Relaxed crystal structures

Ge (Fd-3m), relaxed in HSEsol:
{"group": "Fd-3m", "origin": 2, "cell": {"a": 5.633}, "sites": [["Ge", "8a", 0.125, 0.125, 0.125]]}
